Relaxed crystal structures

CuTe2Cl (P21/c), relaxed in optB86b-vdW:
{"group": "P2_1/c", "cell": {"a": 8.215, "b": 4.929, "c": 15.227, "beta": 135.36}, "sites": [["Te", "4e", 0.3052, 0.2145, 0.3628], ["Te", "4e", 0.0011, 0.506, 0.1316], ["Cu", "4e", 0.3228, 0.858, 0.2486], ["Cl", "4e", 0.6684, 0.6063, 0.3793]]}

CuTe2Cl (P21/c), relaxed in r2SCAN:
{"group": "P2_1/c", "cell": {"a": 8.187, "b": 5.101, "c": 15.437, "beta": 134.53}, "sites": [["Te", "4e", 0.2952, 0.2009, 0.3547], ["Te", "4e", 0.0102, 0.5185, 0.1401], ["Cu", "4e", 0.3253, 0.8575, 0.2477], ["Cl", "4e", 0.6601, 0.6085, 0.3724]]}

CuTe2F (P21/c), relaxed in optB86b-vdW:
{"group": "P2_1/c", "cell": {"a": 7.804, "b": 4.768, "c": 14.187, "beta": 133.14}, "sites": [["Te", "4e", 0.3119, 0.2283, 0.3754], ["Te", "4e", 1.0244, 0.5055, 0.129], ["Cu", "4e", 0.3385, 0.871, 0.2526], ["F", "4e", 0.6545, 0.6907, 0.3491]]}

CuTeCl (Ibca), relaxed in optB86b-vdW:
{"group": "Ibca", "cell": {"a": 22.113, "b": 5.225, "c": 10.378}, "sites": [["Te", "16f", 0.0592, 0.3412, 0.3642], ["Cu", "8c", 0.1221, 0, 0.25], ["Cu", "8b", 0.25, 0.25, 0.25], ["Cl", "16f", 0.1793, 0.7483, 0.3911]]}

CuTe2Cl (Pcca), relaxed in optB86b-vdW:
{"group": "Pcca", "cell": {"a": 5.022, "b": 8.086, "c": 10.403}, "sites": [["Te", "8f", 0.3482, 0.1626, 0.3673], ["Cu", "4c", 0, 0.3339, 0.25], ["Cl", "4e", 0.25, 0.5, 0.115]]}

CuTe2Cl (Cmce), relaxed in optB86b-vdW:
{"group": "Cmce", "cell": {"a": 16.03, "b": 10.354, "c": 5.095}, "sites": [["Te", "16g", 0.1681, 0.1172, 0.3473], ["Cu", "8d", 0.0836, 0, 0], ["Cl", "8f", 0, 0.1376, 0.7463]]}

Cu3Te4Cl4 (Cmce), relaxed in optB86b-vdW:
{"group": "Cmce", "cell": {"a": 23.361, "b": 10.458, "c": 4.807}, "sites": [["Te", "16g", 0.1935, 0.1195, 0.3552], ["Cu", "8d", 0.134, 0, 0], ["Cu", "4a", 0, 0, 0], ["Cl", "16g", 0.0681, 0.1235, 0.7768]]}

Cu3Te4Cl4 (Cmce), relaxed in optB86b-vdW:
{"group": "Cmce", "cell": {"a": 22.562, "b": 10.389, "c": 4.857}, "sites": [["Te", "16g", 0.1914, 0.1195, 0.3479], ["Cu", "8d", 0.1253, 0, 0], ["Cu", "4b", 0, 0, 0.5], ["Cl", "16g", 0.0704, 0.1263, 0.7145]]}

Cu3Te4Cl4 (Cmce), relaxed in r2SCAN+rVV10:
{"group": "Cmce", "cell": {"a": 22.531, "b": 10.46, "c": 4.853}, "sites": [["Te", "16g", 0.1919, 0.1163, 0.346], ["Cu", "8d", 0.1266, 0, 0], ["Cu", "4b", 0, 0, 0.5], ["Cl", "16g", 0.0698, 0.1228, 0.7176]]}

Cu5BeTe8Cl8 (Ibam), relaxed in optB86b-vdW:
{"group": "Ibam", "cell": {"a": 10.351, "b": 4.93, "c": 43.584}, "sites": [["Cu", "4c", 0, 0, 0], ["Cl", "16k", 0.1263, 0.2143, 0.0365], ["Cu", "8i", 0, 0.5, 0.0647], ["Te", "16k", 0.1193, 0.8465, 0.0984], ["Te", "16k", 0.1187, 0.6543, 0.1591], ["Cu", "8h", 0, 0, 0.192], ["Cl", "16k", 0.122, 0.277, 0.2233], ["Be", "4b", 0, 0.5, 0.25]]}

Cu3Te4Cl4 (Fddd), relaxed in optB86b-vdW:
{"group": "Fddd", "origin": 1, "cell": {"a": 21.966, "b": 4.667, "c": 21.747}, "sites": [["Te", "32h", 0.1916, 0.6281, 0.0587], ["Cu", "16e", 0.1272, 0, 0], ["Cu", "8b", 0, 0.5, 0], ["Cl", "32h", 0.0623, 0.2473, 0.0653]]}
